Relaxed point defects in Ra2MgH2S2 (I4/mmm)

Each is one defect in a periodic cell, named by the atoms that it adds and removes. Nearby atoms may have rearranged, and its site needn't be the most stable one. Unless it was free, the lattice is the bulk crystal's, which may come from another functional.

K in place of one Ra atom (H14KMg7Ra13S14, charge -1), loosely relaxed in r2SCAN:
49
Lattice="9.1135 -4.5568 0 2.2784 6.8351 -7.8975 2.2784 6.8351 7.8975" pbc="T T T"
Ra 4.555 4.563 -5.709
Ra 9.123 4.553 -5.71
S 2.279 6.835 -5.495
S 6.844 2.284 -5.412
S 6.834 6.828 -5.414
S 9.119 -0.002 -2.481
S 4.57 4.554 -2.472
S 9.116 4.568 -2.469
S 4.562 9.13 -2.477
K 2.286 6.837 -2.318
Ra 2.296 2.313 -2.168
Ra 6.869 2.283 -2.164
Ra 6.809 6.838 -2.16
Ra 11.378 6.81 -2.175
H 9.104 -2.268 -0.022
H 2.326 -0.002 -0.027
Mg 4.561 0.019 -0.013
H 6.797 -0.01 0.007
Mg 9.169 0.01 -0.022
H 4.572 2.234 0.016
H 9.029 2.286 0.041
H 2.28 4.458 0.045
Mg 9.143 4.514 -0.009
Mg 4.535 4.599 -0.011
H 6.836 4.557 0.016
H 11.401 4.655 0.04
H 4.643 6.837 0.041
H 9.111 6.888 0.013
Mg 4.499 9.093 -0.018
H 6.892 9.127 0.004
Mg 9.111 9.088 -0.009
H 11.365 9.116 -0.029
H 4.566 11.393 -0.026
Ra 2.282 6.836 2.126
Ra 2.282 2.268 2.183
Ra 6.835 2.28 2.163
Ra 6.849 6.834 2.154
Ra 11.395 6.843 2.186
S 9.12 -0.001 2.47
S 9.123 4.55 2.481
S 4.554 4.564 2.48
S 4.556 9.112 2.473
S 6.835 2.282 5.397
S 2.285 6.838 5.391
S 6.849 6.843 5.392
Ra 4.567 4.561 5.724
Ra 9.113 4.56 5.725
H 6.838 4.562 7.888
Mg 2.277 6.835 7.866

K in place of one Ra atom (H14KMg7Ra13S14, charge +1), loosely relaxed in r2SCAN:
49
Lattice="9.1135 -4.5568 0 2.2784 6.8351 -7.8975 2.2784 6.8351 7.8975" pbc="T T T"
Ra 4.543 4.561 -5.703
Ra 9.049 4.458 -5.577
S 11.361 2.241 -5.521
S 6.799 2.237 -5.366
S 6.843 6.741 -5.354
K 2.343 6.88 -2.525
S 4.55 9.113 -2.481
S 9.12 -0.022 -2.287
S 9.095 4.444 -2.324
S 4.445 4.545 -2.316
Ra 6.755 2.251 -2.179
Ra 6.775 6.839 -2.186
Ra 11.389 6.757 -2.244
Ra 2.311 2.21 -2.138
H 10.914 1.362 -0.227
H 10.385 1.904 -0.232
H 8.774 -2.448 -0.014
Mg 8.597 -0.538 -0.024
H 6.684 -0.305 0.013
Mg 4.507 -0.052 0.01
H 2.439 -0.024 -0.004
H 4.733 1.936 0.015
H 6.845 4.773 0.037
Mg 4.925 4.901 0.008
Mg 9.257 4.985 0.017
H 9.061 6.924 0.035
H 11.316 8.989 -0.026
Mg 13.431 9.009 -0.018
Mg 9.073 9.135 0.01
Mg 4.56 9.198 -0.001
H 6.839 9.172 0.019
H 9.081 11.263 -0.006
H 4.563 11.363 -0.014
H 11.35 4.932 0.078
H 4.774 6.905 0.084
S 9.176 0.022 2.227
Ra 2.287 2.129 2.23
Ra 6.721 2.223 2.195
Ra 6.831 6.858 2.207
Ra 11.396 6.826 2.302
Ra 2.353 6.909 2.335
S 9.062 4.443 2.375
S 4.444 4.516 2.352
S 4.568 9.133 2.519
S 6.793 2.208 5.384
S 11.376 2.25 5.447
S 6.832 6.759 5.377
Ra 9.01 4.457 5.646
Ra 4.539 4.527 5.775

K in place of one Ra atom (H14KMg7Ra13S14, atomic moments summing to 0.2 μB), loosely relaxed in r2SCAN:
49
Lattice="9.1135 -4.5568 0 2.2784 6.8351 -7.8975 2.2784 6.8351 7.8975" pbc="T T T"
Ra 4.541 4.554 -5.692
Ra 9.086 4.486 -5.631
S 11.384 2.258 -5.492
S 6.817 2.253 -5.393
S 6.84 6.779 -5.388
S 4.545 9.115 -2.47
S 9.08 -0.065 -2.412
S 4.527 4.543 -2.399
S 9.096 4.524 -2.398
K 2.284 6.835 -2.369
Ra 2.304 2.272 -2.164
Ra 6.829 2.257 -2.176
Ra 6.787 6.845 -2.181
Ra 11.382 6.784 -2.228
H 10.684 1.045 -0.106
H 10.09 1.626 -0.1
H 8.89 -2.349 -0.009
Mg 8.784 -0.354 -0.024
H 6.778 -0.19 0.022
H 2.399 -0.021 -0.012
Mg 4.523 0.003 -0.003
H 4.671 2.055 0.02
H 6.8 4.695 0.026
Mg 4.803 4.8 0.008
Mg 9.238 4.849 0.004
H 9.093 6.872 0.029
H 11.348 9.043 -0.026
Mg 9.078 9.14 0
Mg 13.51 9.053 -0.016
Mg 4.525 9.175 -0.004
H 6.874 9.168 0.013
H 9.096 11.304 -0.003
H 4.561 11.383 -0.021
H 11.385 4.849 0.058
H 4.746 6.861 0.057
Ra 2.279 2.208 2.218
Ra 6.783 2.247 2.19
Ra 2.309 6.849 2.196
Ra 6.823 6.851 2.193
Ra 11.401 6.843 2.26
S 9.115 -0.022 2.372
S 4.514 4.528 2.436
S 9.084 4.504 2.426
S 4.55 9.12 2.496
S 6.808 2.231 5.394
S 2.277 6.82 5.42
S 6.84 6.802 5.387
Ra 4.554 4.536 5.739
Ra 9.046 4.496 5.682
